Relaxed structures from a DFT study of WCl5 adsorbed on dried amorphous SiO2, with strained, exposed Si and 1.4 free OH per nm²

They can include metastable forms and reference structures, such as a clean host or a free molecule. Learned potentials proposed many of the starting structures, and made any amorphous part.

A slab (Cl5H8O58Si29W, net moment 1 μB), relaxed in r2SCAN+rVV10 with the first 34 atoms held:
101
Lattice="12.0481 0 0 -0.1842 12.0409 0 0 0 31" pbc="T T F"
H 6.495 8.504 5
H 1.397 2.37 5.221
H 5.891 4.253 5.189
H 11.44 11.547 5.236
O 0.269 11.591 5.618
O 0.771 2.226 5.933
O 8.161 3.645 6.092
H 10.633 4.226 6.212
Si 6.606 3.958 6.436
Si 6.571 8.685 6.449
Si 0.771 0.764 6.654
O 7.192 10.182 6.744
H 2.94 4.14 6.884
Si 9.444 3.98 7.027
O 5.941 2.668 7.147
O 7.549 7.546 7.092
O 5.076 8.57 7.086
O 2.237 0.405 7.21
O 6.488 5.182 7.481
O 9.145 0.083 7.704
O 11.695 0.874 7.784
O 9.067 5.368 7.81
O 3.884 10.753 7.875
O 9.703 2.679 7.951
Si 7.654 6.183 7.968
Si 7.948 10.878 8
Si 3.326 0.06 8.346
Si 10.2 1.178 8.301
Si 4.285 9.267 8.312
O 8.806 9.659 8.647
O 2.967 8.441 8.835
O 6.863 11.426 9.101
O 5.329 9.28 9.562
O 2.308 11.819 9.685
Si 2.972 4.293 8.354
O 3.066 5.885 8.521
Si 5.338 2.507 8.634
O 4.486 1.141 8.651
O 4.327 3.694 9.006
O 1.734 3.643 9.199
O 7.393 6.404 9.553
Si 2.862 7.041 9.602
O 6.586 2.652 9.65
O 10.46 1.076 9.869
O 1.402 6.808 10.267
Si 9.112 9.528 10.277
O 9.163 3.246 10.547
O 4.097 7.117 10.664
O 10.525 10.17 10.729
Si 7.071 11.622 10.68
Si 7.727 2.518 10.762
Si 1.361 3.322 10.758
O 9.014 7.997 10.787
O 8.11 0.94 10.853
Si 10.449 2.295 10.924
O 11.805 3.153 10.881
Si 7.739 7.007 11.014
Si 5.049 8.417 10.953
O 7.955 10.338 11.085
Si 2.031 0.298 11.163
O 2.102 1.94 11.215
O 6.454 7.87 11.525
O 0.313 11.919 11.49
O 5.794 11.919 11.645
O 1.768 4.636 11.663
Si 1.19 6.176 11.749
O 4.304 9.385 12.003
Si 11.341 10.766 12.01
O 8.068 5.894 12.146
O 7.207 2.962 12.2
O 10.2 1.591 12.335
O 11.719 6.133 12.318
O 2.829 11.646 12.26
O 0.23 9.562 12.553
O 1.932 7.303 12.685
Si 3.606 10.431 13.02
O 10.262 11.328 13.146
Si 9.335 0.518 13.238
Si 6.267 0.065 13.278
O 7.7 11.704 13.319
Si 1.194 8.578 13.416
Si 7.53 2.639 13.762
Si 8.259 5.681 13.766
Si 11.409 6.349 13.927
O 2.47 9.553 13.867
O 4.865 11.149 13.858
O 6.251 1.559 13.992
Cl 3.624 3.671 14.007
O 9.803 6.132 14.104
O 8.814 1.737 14.253
O 7.838 4.163 14.279
Cl 0.824 2.103 14.444
O 0.071 7.789 14.356
H 7.309 7.569 14.504
O 7.237 6.618 14.599
H -0.063 4.328 14.734
O 0.161 5.263 14.821
W 2.753 2.561 15.715
Cl 2.994 0.357 15.994
Cl 4.636 2.933 16.979
Cl 1.484 3.506 17.28

A slab (Cl5H8O58Si29W, net moment 1 μB), relaxed in r2SCAN+rVV10 with the first 34 atoms held:
101
Lattice="12.0481 0 0 -0.1842 12.0409 0 0 0 31" pbc="T T F"
H 6.495 8.504 5
H 1.397 2.37 5.221
H 5.891 4.253 5.189
H 11.44 11.547 5.236
O 0.269 11.591 5.618
O 0.771 2.226 5.933
O 8.161 3.645 6.092
H 10.633 4.226 6.212
Si 6.606 3.958 6.436
Si 6.571 8.685 6.449
Si 0.771 0.764 6.654
O 7.192 10.182 6.744
H 2.94 4.14 6.884
Si 9.444 3.98 7.027
O 5.941 2.668 7.147
O 7.549 7.546 7.092
O 5.076 8.57 7.086
O 2.237 0.405 7.21
O 6.488 5.182 7.481
O 9.145 0.083 7.704
O 11.695 0.874 7.784
O 9.067 5.368 7.81
O 3.884 10.753 7.875
O 9.703 2.679 7.951
Si 7.654 6.183 7.968
Si 7.948 10.878 8
Si 3.326 0.06 8.346
Si 10.2 1.178 8.301
Si 4.285 9.267 8.312
O 8.806 9.659 8.647
O 2.967 8.441 8.835
O 6.863 11.426 9.101
O 5.329 9.28 9.562
O 2.308 11.819 9.685
Si 2.919 4.281 8.382
Si 5.338 2.525 8.637
O 3.012 5.872 8.582
O 4.501 1.138 8.663
O 4.286 3.678 9.008
O 1.683 3.626 9.254
O 7.411 6.451 9.543
O 6.621 2.771 9.608
Si 2.865 7.055 9.65
O 10.429 1.018 9.887
Si 9.248 9.546 10.21
O 1.448 6.822 10.401
O 10.784 10.018 10.373
O 9.255 3.2 10.714
O 4.129 7.145 10.681
Si 7.164 11.658 10.66
O 8.054 1.04 10.815
Si 7.735 2.611 10.755
Si 1.353 3.272 10.828
O 9.064 8.053 10.78
Si 7.765 7.096 10.982
Si 5.066 8.453 10.964
Si 10.441 2.116 11.075
O 11.829 2.938 11.075
O 8.239 10.515 11.059
Si 2.103 0.304 11.171
O 2.184 1.931 11.247
O 0.377 11.897 11.448
O 6.509 7.985 11.493
O 1.75 4.584 11.728
Si 11.582 10.533 11.687
O 5.922 11.829 11.69
Si 1.24 6.138 11.868
O 4.347 9.417 12.028
O 7.151 3.145 12.137
O 8.069 5.992 12.111
O 0.61 9.413 12.114
O 2.91 11.68 12.264
O 11.769 6.129 12.44
O 10.119 1.305 12.475
O 2.035 7.196 12.845
O 10.387 10.807 12.782
Si 3.682 10.479 13.047
Si 6.358 0.104 13.299
Si 1.32 8.591 13.334
Si 9.424 12.019 13.265
O 7.81 11.772 13.432
Si 7.359 2.941 13.719
Si 8.184 5.939 13.741
O 6.31 1.643 13.905
O 2.525 9.605 13.867
O 4.935 11.216 13.889
Si 11.372 6.57 13.985
O 9.751 6.316 14.088
O 7.487 4.504 14.199
O 0 8.086 14.192
O 8.719 2.379 14.47
O 7.256 7.035 14.481
H 7.672 7.845 14.777
Cl 11.626 2.791 14.969
O 0.095 5.751 15.127
H 11.931 4.814 15.257
Cl 9.984 11.96 15.295
W 9.607 2.329 16.124
Cl 9.358 4.445 16.833
Cl 7.618 1.644 17.099
Cl 10.799 1.558 17.902

A slab (Cl5H8O58Si29W, net moment 1 μB), relaxed in r2SCAN+rVV10 with the first 34 atoms held:
101
Lattice="12.0481 0 0 -0.1842 12.0409 0 0 0 31" pbc="T T F"
H 6.495 8.504 5
H 1.397 2.37 5.221
H 5.891 4.253 5.189
H 11.44 11.547 5.236
O 0.269 11.591 5.618
O 0.771 2.226 5.933
O 8.161 3.645 6.092
H 10.633 4.226 6.212
Si 6.606 3.958 6.436
Si 6.571 8.685 6.449
Si 0.771 0.764 6.654
O 7.192 10.182 6.744
H 2.94 4.14 6.884
Si 9.444 3.98 7.027
O 5.941 2.668 7.147
O 7.549 7.546 7.092
O 5.076 8.57 7.086
O 2.237 0.405 7.21
O 6.488 5.182 7.481
O 9.145 0.083 7.704
O 11.695 0.874 7.784
O 9.067 5.368 7.81
O 3.884 10.753 7.875
O 9.703 2.679 7.951
Si 7.654 6.183 7.968
Si 7.948 10.878 8
Si 3.326 0.06 8.346
Si 10.2 1.178 8.301
Si 4.285 9.267 8.312
O 8.806 9.659 8.647
O 2.967 8.441 8.835
O 6.863 11.426 9.101
O 5.329 9.28 9.562
O 2.308 11.819 9.685
Si 2.929 4.285 8.345
O 2.964 5.883 8.466
O 4.484 1.156 8.656
Si 5.333 2.535 8.668
O 4.303 3.724 8.983
O 1.704 3.618 9.202
O 7.372 6.438 9.533
Si 2.848 7.022 9.576
O 6.469 2.718 9.848
O 10.387 1.072 9.881
O 1.412 6.811 10.3
Si 9.165 9.555 10.258
O 9.069 3.248 10.612
O 4.151 7.02 10.559
O 9.039 8.028 10.742
O 10.596 10.161 10.69
Si 7.067 11.589 10.67
Si 1.324 3.299 10.763
O 7.984 0.955 10.914
Si 10.377 2.298 10.93
Si 7.643 2.534 10.948
O 11.756 3.119 10.885
Si 5.029 8.356 10.905
Si 7.752 7.07 10.964
O 8.051 10.391 11.097
Si 2.049 0.274 11.176
O 2.071 1.915 11.207
O 6.454 7.892 11.509
O 5.737 11.686 11.578
O 0.336 11.893 11.552
O 1.713 4.613 11.666
Si 1.216 6.172 11.785
O 4.138 9.239 11.902
O 8.162 5.951 12.047
Si 11.357 10.725 12.017
O 2.874 11.585 12.232
O 10.092 1.589 12.341
O 11.773 6.181 12.425
O 7.37 2.841 12.538
O 0.218 9.506 12.572
O 1.988 7.298 12.694
Si 3.583 10.309 12.971
O 10.216 11.285 13.111
Cl 4.494 4.018 13.177
Si 5.951 11.885 13.196
Si 9.31 0.471 13.266
Si 1.247 8.57 13.433
O 7.59 11.819 13.368
Si 8.567 5.871 13.62
O 5.516 1.262 13.734
O 4.91 10.794 13.814
Si 8.194 2.948 13.945
O 9.049 4.314 13.912
O 2.468 9.548 13.897
Si 11.422 6.529 14.002
O 9.824 6.804 14.007
H 6.439 6.051 14.304
O 9 1.62 14.438
Cl 2.336 1.765 14.388
O 0.245 7.828 14.485
O 7.331 6.312 14.55
W 4.462 2.352 14.835
H 11.32 4.516 14.95
O 11.843 5.321 14.986
Cl 6.875 3.233 15.537
Cl 3.962 3.936 16.399
Cl 4.62 0.743 16.498

A slab (H8O58Si29), relaxed in r2SCAN+rVV10 with the first 34 atoms held:
95
Lattice="12.0481 0 0 -0.1842 12.0409 0 0 0 27" pbc="T T F"
H 6.495 8.504 5
H 1.397 2.37 5.221
H 5.891 4.253 5.189
H 11.44 11.547 5.236
O 0.269 11.591 5.618
O 0.771 2.226 5.933
O 8.161 3.645 6.092
H 10.633 4.226 6.212
Si 6.606 3.958 6.436
Si 6.571 8.685 6.449
Si 0.771 0.764 6.654
O 7.192 10.182 6.744
H 2.94 4.14 6.884
Si 9.444 3.98 7.027
O 5.941 2.668 7.147
O 7.549 7.546 7.092
O 5.076 8.57 7.086
O 2.237 0.405 7.21
O 6.488 5.182 7.481
O 9.145 0.083 7.704
O 11.695 0.874 7.784
O 9.067 5.368 7.81
O 3.884 10.753 7.875
O 9.703 2.679 7.951
Si 7.654 6.183 7.968
Si 7.948 10.878 8
Si 3.326 0.06 8.346
Si 10.2 1.178 8.301
Si 4.285 9.267 8.312
O 8.806 9.659 8.647
O 2.967 8.441 8.835
O 6.863 11.426 9.101
O 5.329 9.28 9.562
O 2.308 11.819 9.685
Si 2.981 4.294 8.355
O 3.069 5.886 8.522
Si 5.341 2.505 8.633
O 4.484 1.142 8.651
O 4.337 3.699 9.006
O 1.749 3.639 9.205
O 6.597 2.64 9.641
O 7.394 6.402 9.553
Si 2.861 7.041 9.604
O 10.466 1.078 9.869
O 1.405 6.796 10.277
Si 9.109 9.525 10.278
O 9.172 3.245 10.541
O 4.093 7.122 10.668
O 10.525 10.164 10.728
Si 7.071 11.622 10.682
Si 7.737 2.516 10.754
Si 1.374 3.322 10.764
O 9.013 7.994 10.785
O 8.118 0.937 10.86
Si 10.46 2.3 10.92
O 11.814 3.162 10.878
Si 7.738 7.006 11.016
Si 5.049 8.419 10.954
O 7.953 10.336 11.084
Si 2.029 0.292 11.162
O 2.094 1.932 11.23
O 6.448 7.859 11.523
O 0.312 11.911 11.495
O 5.792 11.924 11.642
O 1.791 4.627 11.677
Si 1.21 6.165 11.764
O 4.314 9.386 12.012
Si 11.335 10.759 12.01
O 8.064 5.884 12.142
O 7.213 2.974 12.185
O 10.22 1.6 12.337
O 2.823 11.635 12.254
O 11.747 6.11 12.352
O 0.223 9.557 12.564
O 1.946 7.307 12.686
Si 3.61 10.435 13.023
O 10.255 11.335 13.138
Si 9.329 0.527 13.222
Si 6.259 0.078 13.277
O 7.694 11.721 13.314
Si 1.2 8.578 13.418
Si 7.525 2.65 13.746
Si 8.272 5.697 13.76
O 2.473 9.556 13.869
O 4.853 11.172 13.863
O 6.249 1.577 13.982
Si 11.418 6.342 13.952
O 9.814 6.108 14.111
O 8.816 1.756 14.236
O 7.813 4.179 14.273
O 0.093 7.778 14.366
H 6.436 6.663 14.601
O 7.388 6.769 14.586
O 0.134 5.252 14.88
H 11.762 4.398 14.997
